Relaxed structures: amorphous C68H32 at 2.269 g/cm³

A learned potential made each cell by melting and quenching, and DFT then relaxed it at 0 K.

A cell of the glass, at a fixed density (C89H42), relaxed in r2SCAN+rVV10:
131
Lattice="9.3343 0 0 0 9.3343 0 0 0 9.3343" pbc="T T T"
H 8.033 2.244 0.048
H 4.186 7.446 0.006
C 5.858 2.079 0.096
H 3.372 1.142 0.157
C 5.463 5.272 0.204
H 8.565 7.768 0.175
H 8.509 4.414 0.266
C 0.073 0.45 0.537
C 2.703 5.943 0.492
C 5.962 0.592 0.637
H 7.474 5.933 0.551
C 0.029 8.329 0.636
H 4.94 0.2 0.676
C 4.571 4.28 0.758
C 3.54 7.191 0.843
C 3.263 4.604 0.909
C 1.212 6.22 0.943
C 1.152 7.695 0.933
C 2.496 8.303 0.856
H 6.464 3.733 1.049
C 6.558 5.723 1.103
C 5.55 3.197 1.199
C 1.337 3.061 1.272
H 2.635 9.151 1.511
H 3.566 2.092 1.577
C 5.984 6.977 1.607
H 7.891 7.631 1.632
C 9.045 1.202 1.66
C 2.272 3.96 1.741
C 6.871 7.946 1.685
H 6.808 5.055 1.919
C 6.616 0.01 2.046
C 4.543 7.043 2.042
C 0.418 2.412 2.091
H 7.781 3.091 2.13
H 9.176 5.022 2.064
C 0.689 5.682 2.247
H 3.723 8.984 2.542
C 7.955 0.608 2.601
C 3.646 1.805 2.602
C 5.798 2.696 2.566
H 1.696 0.982 2.758
C 1.811 4.827 2.882
H 4.827 4.926 2.864
H 0.351 6.468 2.931
C 4.422 8.291 2.937
C 7.188 2.914 3.03
C 4.368 5.87 3.115
H 8.411 9.075 3.095
C 4.928 1.91 3.2
C 2.612 1.242 3.25
H 1.975 7.847 3.325
C 5.688 8.95 3.316
C 0.486 2.825 3.513
H 8.086 4.839 3.597
C 2.871 5.732 3.6
C 7.704 1.655 3.709
H 7.153 7.249 3.777
C 1.129 3.968 3.888
C 7.323 4.137 3.916
H 6.385 4.661 3.993
C 2.565 7.199 3.974
C 5.34 0.879 4.201
C 3.957 7.715 4.247
C 6.241 7.662 4.191
C 9.104 1.805 4.262
C 5.031 6.59 4.338
C 2.756 0.88 4.584
C 6.717 1.221 4.821
C 0.291 0.735 4.945
H 7.6 3.809 4.91
C 2.655 5.398 5.146
C 4.12 0.642 5.165
C 1.657 0.539 5.325
C 1.38 4.506 5.294
C 7.332 0.025 5.447
C 2.093 6.945 5.382
H 6.617 2.052 5.537
H 1.632 2.475 5.463
C 5.084 5.549 5.502
C 4.044 8.499 5.522
C 8.67 9.103 5.45
C 0.622 6.797 5.608
C 6.558 8.116 5.641
C 3.9 4.876 5.746
C 0.363 5.447 5.836
C 8.89 7.694 5.769
C 7.613 7.138 6.037
H 4.279 1.241 6.068
C 1.448 3.291 6.149
C 6.201 5.087 6.306
C 2.803 8 6.283
C 7.445 5.816 6.369
C 5.237 8.174 6.379
H 9.02 2.065 6.5
C 8.605 5.034 6.543
C 3.858 3.751 6.621
C 1.974 9.238 6.631
H 5.059 7.207 6.798
C 2.642 3.2 6.948
C 0.282 2.803 7.013
H 2.743 0.547 7.063
C 6.178 3.889 7.057
H 3.187 7.574 7.201
H 5.215 8.874 7.202
C 4.968 3.237 7.318
C 8.683 3.902 7.504
H 2.475 5.125 7.733
C 0.979 9.12 7.718
C 7.305 3.394 7.809
H 4.395 5.824 7.832
H 6.397 0.454 7.868
C 2.458 2.348 7.99
H 2.125 6.839 7.952
H 0.705 8.115 7.983
C 0.988 2.172 8.23
H 5.99 6.715 8.183
C 4.795 2.268 8.37
C 2.077 5.869 8.402
C 5.259 5.975 8.452
H 9.272 6.383 8.465
C 0.651 0.783 8.595
C 3.532 1.831 8.682
H 6.517 8.22 8.683
H 7.747 0.128 8.842
C 7.151 2.533 8.832
C 6.686 9.283 8.784
C 0.005 4.342 8.888
C 0.662 5.698 8.922
H 2.53 8.752 9.193
C 0.837 3.179 9.278

A cell of the glass, at a fixed density (C89H42), relaxed in r2SCAN+rVV10:
131
Lattice="9.3343 0 0 0 9.3343 0 0 0 9.3343" pbc="T T T"
H 6.055 6.532 0.016
C 3.959 3.38 0.283
H 3.163 4.129 0.291
C 2.202 1.667 0.402
H 4.196 1.341 0.492
H 7.184 4.497 0.463
C 0.035 0.757 0.634
C 1.138 5.817 0.676
C 2.205 6.639 0.708
H 9.227 3.716 0.807
H 5.929 1.839 0.865
C 3.488 2.072 0.908
C 5.235 3.836 0.946
H 7.433 7.074 0.864
C 7.102 9.27 0.85
C 1.269 1.049 1.21
C 8.36 0.192 1.408
H 7.917 2.332 1.371
C 4.768 8.34 1.378
C 5.861 2.594 1.653
H 4.993 4.579 1.679
H 5.969 6.553 1.714
H 9.268 7.504 1.667
C 9.169 4.149 1.813
C 6.875 7.176 1.797
C 6.202 8.609 1.811
H 4.081 9.089 1.83
C 0.527 5.463 1.907
C 2.942 6.58 2.012
C 7.278 2.759 2.132
H 3.255 4.397 2.084
H 1.632 3.032 2.15
C 4.304 7.14 2.174
C 7.832 4.106 2.341
C 3.627 1.905 2.38
C 9.215 6.775 2.463
C 1.535 0.756 2.582
C 4.994 1.981 2.691
C 0.907 3.545 2.749
C 2.87 5.184 2.709
C 8.614 9.286 2.767
C 7.268 5.165 2.915
H 5.218 5.53 2.861
C 7.771 6.576 2.859
H 7.431 2.135 3.006
C 1.438 4.931 3.027
C 2.209 7.376 3.033
C 6.31 9.317 3.134
C 2.742 1.202 3.161
C 0.551 0.097 3.302
C 5.951 5.05 3.518
C 5.363 0.978 3.58
H 0.596 2.92 3.576
H 5.664 4.013 3.599
H 3.462 5.219 3.622
C 0.866 7.132 3.602
C 4.364 7.479 3.634
C 7.539 9.149 3.698
H 7.574 7.04 3.824
C 3.041 7.999 3.867
C 0.951 5.709 4.203
H 8.363 2.669 4.444
H 9.309 5.338 4.503
C 0.825 8.538 4.469
C 3.059 0.93 4.623
C 5.101 7.068 4.681
C 4.594 0.766 4.764
C 5.815 5.787 4.804
H 4.915 2.942 4.87
C 2.393 8.79 4.928
H 6.74 2.971 5.009
H 1.636 5.648 5.005
H 7.973 4.243 5.119
C 7.775 9.321 5.072
H 0.584 1.223 5.157
C 7.787 3.179 5.209
H 6.795 5.973 5.246
C 2.454 2.096 5.419
C 4.369 3.682 5.43
H 8.568 6.666 5.399
C 1.14 1.988 5.65
H 4.895 7.545 5.63
C 9.078 8.705 5.59
C 3.113 3.353 5.816
C 5.348 0.515 5.903
C 6.828 0.577 5.895
C 5.109 4.903 5.862
C 8.771 7.342 6.234
C 2.66 8.226 6.285
H 5.969 4.52 6.397
H 0.188 9.32 6.367
C 8.208 2.679 6.546
C 2.275 4.361 6.481
C 2.08 6.851 6.521
C 2.836 5.718 6.598
C 0.398 2.717 6.687
C 0.976 4.137 6.82
C 4.27 5.641 6.83
C 7.558 1.346 6.877
C 0.636 6.73 6.99
H 6.782 7.996 7.037
C 7.526 7.222 7.094
C 4.762 0.15 7.16
C 0.166 5.263 7.175
C 3.479 8.786 7.241
H 5.64 3.342 7.468
C 8.207 5.006 7.525
C 7.802 3.591 7.712
C 7.251 6.058 7.722
H 0.885 8.662 7.813
C 0.674 1.913 7.949
H 2.696 2.478 7.854
C 7.784 0.853 8.116
C 4.687 5.885 8.061
C 6.423 3.37 8.22
C 0.896 7.668 8.25
C 1.934 2.012 8.446
C 5.431 9.23 8.412
H 4.152 3.175 8.568
H 8.411 3.26 8.557
C 6.044 5.763 8.599
C 3.335 8.29 8.591
C 9.05 1.203 8.683
H 6.374 2.391 8.67
H 3.954 6.122 8.809
C 6.787 0.149 8.86
H 0.063 7.615 8.95
C 2.223 7.567 8.983
H 0.557 5.641 9.123
C 6.231 4.397 9.28
C 4.537 8.532 9.275

A cell of the glass, at a fixed density (C89H42), relaxed in r2SCAN+rVV10:
131
Lattice="9.3343 0 0 0 9.3343 0 0 0 9.3343" pbc="T T T"
H 6.929 0.429 0.02
C 4.564 3.568 0.129
C 0.608 0.626 0.221
C 8.223 2.976 0.168
H 0.691 4.047 0.173
C 1.685 6.921 0.155
H 7.883 8.265 0.177
H 2.76 6.868 0.329
C 5.756 2.952 0.393
C 3.399 1.118 0.643
H 6.752 6.67 0.701
C 1.023 2.017 0.785
H 2.634 4.27 0.774
H 5.692 8.014 1.044
H 4.741 5.591 1.081
C 2.52 2.155 1.216
C 3.342 3.548 1.181
H 7.031 4.811 1.189
C 1.063 7.659 1.212
C 0.463 8.896 1.245
C 5.765 1.837 1.348
C 4.683 0.98 1.402
C 6.137 7.137 1.462
H 7.424 0.532 1.576
C 8.121 2.578 1.557
H 2.333 5.768 1.554
H 0.537 4.399 1.75
C 7.114 1.515 1.94
C 5.067 6.191 1.943
C 0.177 2.271 2.036
H 2.488 1.96 2.283
C 7.171 4.893 2.266
H 6.798 7.448 2.263
H 7.786 5.779 2.387
C 3.847 6.918 2.44
C 9.154 9.199 2.433
C 2.522 6.2 2.532
C 4.693 0.017 2.591
C 0.425 3.691 2.571
H 5.696 8.935 2.639
C 7.996 3.689 2.651
C 3.563 4.016 2.702
C 1.498 7.304 2.689
C 3.684 8.251 2.675
C 5.769 5.203 2.905
C 9.162 1.183 3.069
H 5.481 3.141 3.115
C 2.338 8.571 3.146
C 8.746 8.183 3.323
C 7.614 1.454 3.423
C 4.908 4.006 3.426
C 2.602 4.968 3.362
C 0.21 7.064 3.45
H 5.034 1.837 3.507
C 1.54 3.916 3.49
C 2.091 0.431 3.831
C 4.628 0.899 3.833
C 7.56 2.904 3.798
H 5.948 5.814 3.767
C 7.038 0.329 4.219
C 3.214 1.27 4.221
C 7.62 8.415 4.173
C 0.719 0.945 4.315
C 9.118 6.028 4.318
H 2.968 5.215 4.364
H 0.441 5.211 4.56
C 2.988 2.473 4.825
C 1.675 3.182 4.785
C 7.829 6.007 4.827
C 7.066 7.217 4.791
H 0.237 0.143 4.873
C 5.717 0.503 4.857
H 9.011 2.628 5.041
C 7.256 3.393 4.995
C 4.824 4.01 4.989
H 3.584 8.523 5.028
C 0.64 2.186 5.204
C 5.84 7.347 5.412
H 1.786 8.03 5.351
H 5.758 1.405 5.451
H 1.697 3.978 5.542
C 7.222 4.808 5.542
C 3.903 3.258 5.621
H 6.901 2.675 5.716
C 5.435 8.711 5.824
C 5.705 4.888 5.898
C 5.151 6.269 5.999
C 3.949 8.71 6.028
H 3.545 0.346 6.31
H 1.358 6.736 6.381
C 1.826 7.71 6.391
C 0.795 2.019 6.687
C 7.888 4.347 6.821
C 4.051 6.398 6.788
C 3.288 7.649 6.837
H 4.849 1.414 6.916
C 3.482 3.27 7.14
C 6.186 9.062 7.096
C 1.163 0.838 7.175
C 9.237 4.496 7.244
C 0.986 8.705 7.201
H 8.121 0.818 7.26
H 6.484 1.84 7.314
C 5.677 4.278 7.264
C 8.888 8.177 7.298
H 7.556 6.6 7.378
C 7.754 9.144 7.443
C 5.707 1.113 7.487
H 3.486 2.239 7.491
C 2.175 3.903 7.548
C 8.598 6.861 7.466
C 0.81 3.279 7.608
C 6.896 3.911 7.703
C 0.145 5.762 7.745
H 3.239 7.841 7.899
C 4.451 4.145 8.017
C 2.369 5.143 8.037
C 3.785 5.513 7.961
H 6.12 7.119 8.118
C 5.99 8.18 8.298
C 1.554 0.289 8.458
H 5.419 1.159 8.52
C 1.348 6.021 8.501
H 3.732 9.119 8.468
H 4.132 6.095 8.824
H 5.056 8.305 8.835
C 2.978 0.362 8.948
C 7.221 8.846 8.881
C 7.021 3.26 8.962
H 8.963 0.827 9.121
C 0.376 3.075 9.122

A cell of the glass, at a fixed density (C90H42), relaxed in r2SCAN+rVV10:
132
Lattice="9.3679 0 0 0 9.3679 0 0 0 9.3679" pbc="T T T"
C 6.852 5.228 0.077
C 5.768 6.318 0.237
C 7.079 0.081 0.347
H 7.843 5.576 0.346
C 5.619 0.297 0.405
H 0.313 0.344 0.49
C 3.819 1.9 0.461
C 4.569 5.519 0.649
H 2.578 0.096 0.689
C 8.413 2.792 0.935
C 4.896 4.253 0.976
C 3.272 6.124 0.987
C 0.832 7.672 1.021
H 6.471 2.112 1.071
C 1.412 3.19 1.123
C 6.384 4.237 1.119
C 7.897 8.666 1.116
C 3.859 3.269 1.215
C 0.036 8.922 1.182
C 4.639 9.092 1.18
C 3.371 0.579 1.267
C 6.073 7.202 1.353
C 7.062 2.914 1.471
H 3.41 7.081 1.5
C 0.11 3.48 1.559
C 2.645 3.791 1.58
H 8.179 6.646 1.732
C 2.467 5.202 1.831
C 7.439 7.432 1.877
H 5.221 1.59 2.049
H 6.52 4.824 2.029
C 5.248 8.063 1.99
C 1.097 7.15 2.311
C 1.478 5.79 2.546
C 2.854 0.838 2.647
C 0.391 9.345 2.623
C 9.218 4.067 2.831
H 7.169 0.614 2.86
C 7.058 2.964 2.936
H 8.876 0.442 3.022
C 1.586 0.74 3.108
C 5.264 1.466 3.099
H 4.934 6.017 3.055
H 2.527 3.225 3.265
H 7.537 5.529 3.333
C 7.122 7.559 3.35
C 0.726 8.03 3.318
C 5.859 8.399 3.315
C 0.555 5.105 3.404
C 6.294 0.428 3.474
C 8.111 3.599 3.542
C 3.936 1.088 3.649
C 5.952 2.624 3.655
H 5.468 4.591 3.847
C 5.492 5.67 3.92
H 3.034 6.093 3.909
C 6.907 6.182 3.911
H 7.905 8.071 3.894
H 4.073 0.124 4.139
H 5.173 8.127 4.11
H 8.49 1.224 4.299
C 2.74 3.187 4.314
H 6.588 0.569 4.517
C 1.349 0.959 4.611
C 3.623 2.042 4.734
C 0.262 5.51 4.729
C 0.978 7.858 4.709
H 2.792 8.758 4.849
C 8.079 3.734 4.926
C 3.258 5.738 4.911
H 7.281 6.139 4.917
C 9.294 1.256 5.009
C 5.889 2.722 5.055
C 2.71 4.375 5.143
C 4.726 6.063 5.14
C 2.231 2.049 5.152
H 4.707 7.145 5.231
C 1.81 8.994 5.271
C 0.727 6.674 5.379
C 8.903 4.63 5.529
H 6.432 8.056 5.489
C 7.118 2.974 5.645
H 2.776 6.405 5.595
C 4.718 2.287 5.658
H 8.16 8.39 5.765
H 4.641 8.992 5.933
C 9.001 1.68 6.24
C 7.208 8.131 6.23
C 2.051 4.081 6.286
C 1.988 2.574 6.533
H 5.047 4.464 6.465
C 5.206 5.537 6.461
C 7.63 2.102 6.602
H 8.831 4.816 6.581
C 2.007 9.069 6.742
C 1.142 6.464 6.813
H 2.021 7.099 6.898
C 4.414 8.581 6.905
H 6.956 8.977 6.869
C 4.486 2.243 7.018
C 6.564 5.796 7.048
C 7.355 6.89 7.025
C 0.757 1.81 7.172
C 1.758 5.129 7.19
H 4.496 5.9 7.222
C 3.184 8.518 7.395
C 3.151 2.297 7.47
H 5.246 8.309 7.533
C 1.303 0.477 7.563
C 6.902 1.593 7.652
H 6.129 3.939 7.944
H 7.841 4.251 7.867
C 5.535 1.898 7.953
C 6.875 4.719 8.037
C 0.353 6.915 7.993
C 8.398 7.045 8.039
H 8.446 0.263 8.141
H 0.183 3.615 8.086
C 2.449 5.157 8.339
C 0.392 2.559 8.389
H 3.073 8.251 8.439
H 3.215 4.424 8.514
H 1.507 0.332 8.61
C 7.763 0.939 8.684
H 5.579 6.862 8.675
C 2.824 2.241 8.796
H 8.009 7.372 8.991
C 5.081 1.467 9.169
C 8.612 2.068 9.172
C 2.303 6.194 9.242
C 1.17 7.003 9.217
C 1.558 2.579 9.271
